Relaxed structures: In0.5625Ga0.4375As/In0.25Ga0.75As0.6875Sb0.3125 on InP(001)

Each layer is strained to the substrate's lattice, and an alloy is one quasirandom cell.

A superlattice of the two layers (As42Ga30In18Sb6), relaxed in r2SCAN:
96
Lattice="8.3226 0 0 0 8.3226 0 0 0 35.4736" pbc="T T T"
In 8.292 4.188 0.65
Ga 4.191 4.18 0.717
In 8.261 8.298 0.739
In 4.208 8.318 0.757
As 2.157 4.244 2.113
As 6.165 4.164 2.213
As 2.069 8.23 2.271
As 6.24 0.01 2.408
Ga 2.09 6.182 3.635
In 2.084 2.13 3.684
Ga 6.227 2.148 3.69
Ga 6.225 6.186 3.669
As 4.153 6.148 5.039
As 8.322 6.137 5.021
As 8.21 2.187 5.146
As 4.263 2.18 5.159
Ga 4.189 4.204 6.558
Ga 8.283 4.203 6.557
In 4.193 8.287 6.573
In 8.277 8.285 6.578
As 2.077 4.169 7.88
As 6.235 4.267 8
As 2.085 0.009 8.091
As 6.222 8.219 8.209
In 6.222 2.141 9.589
In 2.1 2.156 9.575
In 2.098 6.183 9.569
Ga 6.225 6.182 9.577
As 8.219 6.205 11.005
As 0.006 2.096 11.132
As 4.265 6.13 11.087
As 4.156 2.196 11.211
Ga 4.202 4.204 12.638
In 4.184 8.285 12.621
In 8.291 8.27 12.622
In 8.286 4.195 12.672
As 2.195 4.275 14.077
As 6.128 4.164 14.188
As 2.076 8.2 14.18
As 6.237 8.319 14.248
In 2.108 2.111 15.578
Ga 6.202 2.09 15.582
Ga 2.122 6.199 15.613
Ga 6.206 6.23 15.585
As 8.3 6.139 16.929
As 8.206 2.175 16.996
As 4.188 6.252 17.036
As 4.267 2.059 17.097
Ga 4.271 4.169 18.403
Ga 8.203 4.174 18.422
Ga 4.2 8.306 18.479
In 8.291 8.301 18.453
As 2.181 0.003 19.893
Sb 2.092 4.154 19.857
As 6.219 4.179 19.922
As 6.144 8.301 19.987
Ga 2.128 1.985 21.344
Ga 6.191 2.084 21.323
Ga 2.121 6.335 21.323
Ga 6.194 6.233 21.364
As 0.007 2.038 22.616
As 0.028 6.275 22.636
As 4.146 2.057 22.802
As 4.119 6.258 22.789
Ga 4.067 4.167 24.141
In 0.131 4.145 24.159
Ga 4.146 8.307 24.235
In 0.024 0.006 24.267
Sb 6.148 4.224 25.684
As 6.132 8.262 25.678
As 2.203 0.019 25.787
As 2.22 4.135 25.766
Ga 2.148 6.23 27.133
Ga 2.235 2.085 27.233
Ga 6.182 6.353 27.178
In 6.109 1.978 27.292
Sb 0.001 6.222 28.664
Sb 0.104 2.114 28.765
Sb 4.16 6.279 28.819
As 4.07 2.039 28.913
Ga 4.222 4.085 30.281
Ga 8.224 4.188 30.311
Ga 4.114 0.068 30.417
In 0.044 8.302 30.502
As 6.215 4.142 31.758
Sb 2.075 4.175 31.799
As 6.114 0.026 31.877
As 2.209 0.011 31.986
Ga 6.203 2.109 33.245
Ga 6.181 6.222 33.185
Ga 2.139 6.293 33.349
Ga 2.108 2.052 33.354
As 8.274 6.274 34.542
As 8.29 2.054 34.609
As 4.184 2.178 34.732
As 4.213 6.159 34.712
